Relaxed structures from a DFT study of N on O's site in amorphous InGaZnO4 (cooled at 270 K/ps)

They can include metastable forms and reference structures, such as a clean host or a free molecule. Learned potentials proposed many of the starting structures, and made any amorphous part.

A periodic cell (Ga24In24NO95Zn24, charge -1), relaxed in HSE06:
168
Lattice="12.9055 0 0 0 12.9055 0 0 0 12.9055" pbc="T T T"
O 0.537 0.791 0.132
In 10.166 7.586 0.079
O 5.915 9.676 0.239
In 4.136 11.079 0.245
Zn 10.829 11.125 0.181
In 3.167 6.415 0.504
O 4.413 4.707 0.61
O 10.505 5.557 0.723
Ga 4.18 2.906 0.758
Zn 0.871 11.828 0.788
O 1.569 4.969 0.963
O 12.434 10.586 0.999
O 5.436 12.471 1.028
In 0.07 6.513 1.069
O 8.968 11.268 1.058
O 7.864 3.879 1.171
O 8.361 8.439 1.205
In 9.256 0.477 1.385
Ga 1.56 1.577 1.545
O 10.389 2.384 1.484
O 1.794 7.772 1.486
Zn 9.633 4.227 1.756
O 4.463 7.629 1.884
O 11.372 7.803 1.867
O 5.538 2.506 1.981
In 6.372 8.58 1.974
O 3.421 10.504 2.198
O 1.897 12.784 2.157
O 2.986 2.591 2.376
O 0.296 2.559 2.501
Ga 2.988 8.771 2.454
Zn 12.103 9.485 2.501
Zn 9.03 9.932 2.509
Ga 6.742 3.762 2.551
Zn 6.362 12.082 2.699
O 7.796 0.484 2.902
O 10.784 12.901 2.936
In 1.526 4.192 2.959
O 12.851 5.736 3.054
O 7.116 10.297 3.098
In 11.398 1.919 3.243
O 6.418 5.421 3.255
Zn 10.946 6.477 3.356
O 9.404 5.258 3.589
In 4.606 1.926 3.67
O 2.705 5.739 3.68
O 0.707 9.235 3.719
In 4.632 6.519 3.781
O 10.537 10.102 3.803
In 2.814 12.004 3.764
O 6.307 7.786 3.997
O 4.795 12.78 3.958
Ga 7.832 6.347 4.158
In 0.976 7.21 4.199
O 3.328 8.298 4.237
O 6.843 2.926 4.252
Ga 10.902 11.81 4.375
Ga 7.9 1.408 4.481
O 9.596 2.276 4.539
O 8.76 7.913 4.527
O 11.68 7.408 4.918
O 12.73 11.833 4.884
In 7.193 9.39 5.021
O 2.114 0.615 5.139
O 12.234 1.836 5.239
O 1.592 3.687 5.219
Ga 0.564 10.162 5.308
O 4.343 2.937 5.38
O 2.38 10.696 5.406
In 9.527 4.151 5.538
Ga 3.785 9.485 5.547
O 5.41 10.364 5.543
Zn 2.596 5.394 5.731
In 10.324 8.731 5.722
Zn 5.574 12.278 5.748
Ga 0.454 0.387 5.839
O 11.56 4.791 5.752
O 7.805 5.363 5.831
O 4.588 5.837 5.8
O 7.261 0.37 5.863
Ga 12.818 3.496 5.913
O 10.201 12.499 5.937
Zn 2.752 2.205 6.049
In 5.934 4.083 6.061
N 1.151 6.669 6.2
O 8.738 10.028 6.224
Zn 10.473 1.406 6.264
Ga 12.121 6.46 6.556
O 12.306 9.575 6.592
O 7.151 2.824 7.171
O 10.039 2.939 7.197
O 10.316 7.011 7.241
O 3.935 8.729 7.193
O 5.095 0.146 7.488
Zn 8.418 6.314 7.484
In 9.125 11.576 7.477
O 0.132 0.608 7.623
Ga 6.68 1.145 7.689
O 0.177 3.316 7.699
In 4.911 6.798 7.736
O 2.75 1.658 7.905
Zn 1.631 7.428 7.934
O 6.883 7.448 7.91
O 5.236 4.688 8.106
O 12.821 6.439 8.537
Zn 12.34 9.976 8.482
O 7.81 12.785 8.542
Ga 3.678 0.178 8.637
O 3.09 6.27 8.603
Ga 4.559 9.846 8.557
Ga 1.142 2.034 8.694
O 6.35 10.374 8.76
O 10.71 11.315 8.783
Ga 0.117 4.696 8.946
O 8.473 4.847 8.864
O 9.019 9.001 8.942
O 3.397 11.236 8.907
Zn 6.726 3.776 8.955
Zn 3.451 4.447 9.064
In 9.981 3.113 9.219
Zn 10.313 7.471 9.2
Ga 7.261 8.741 9.188
In 12.06 12.825 9.386
O 6.117 1.958 9.463
O 4.767 8.355 9.63
O 1.566 3.798 9.692
O 11.422 4.48 9.742
O 1.698 8.51 9.704
O 0.376 11.171 9.717
O 10.406 1.163 9.799
O 11.643 8.723 9.763
Ga 6.961 11.78 9.864
O 0.67 1.159 10.248
Zn 10.101 10.006 10.222
O 3.437 0.884 10.356
Zn 3.123 7.218 10.376
Zn 0.131 7.627 10.533
In 2.131 10.471 10.484
Ga 4.733 2.181 10.623
Ga 8.457 5.261 10.673
O 3.997 3.858 10.789
O 8.476 11.394 10.885
O 9.595 6.62 11.006
O 7.061 8.687 11.03
O 6.87 4.508 11.126
Zn 9.336 0.287 11.166
O 5.788 12.228 11.158
O 9.367 3.678 11.262
Ga 5.26 8.649 11.524
Ga 1.907 0.779 11.609
O 2.011 6.139 11.565
O 3.661 9.666 11.721
In 11.168 4.879 11.771
Zn 5.216 5.113 11.777
In 1.661 4.077 11.86
O 4.614 6.963 11.902
O 12.18 6.838 12.076
O 10.074 9.51 12.131
O 12.578 3.462 12.218
O 2.3 11.902 12.167
O 5.376 2.071 12.347
Zn 7.729 3.057 12.348
Ga 6.238 0.437 12.543
O 7.981 1.067 12.536
In 7.997 9.995 12.487
O 10.657 0.151 12.618
O 2.571 2.263 12.736
Zn 11.772 1.807 12.82
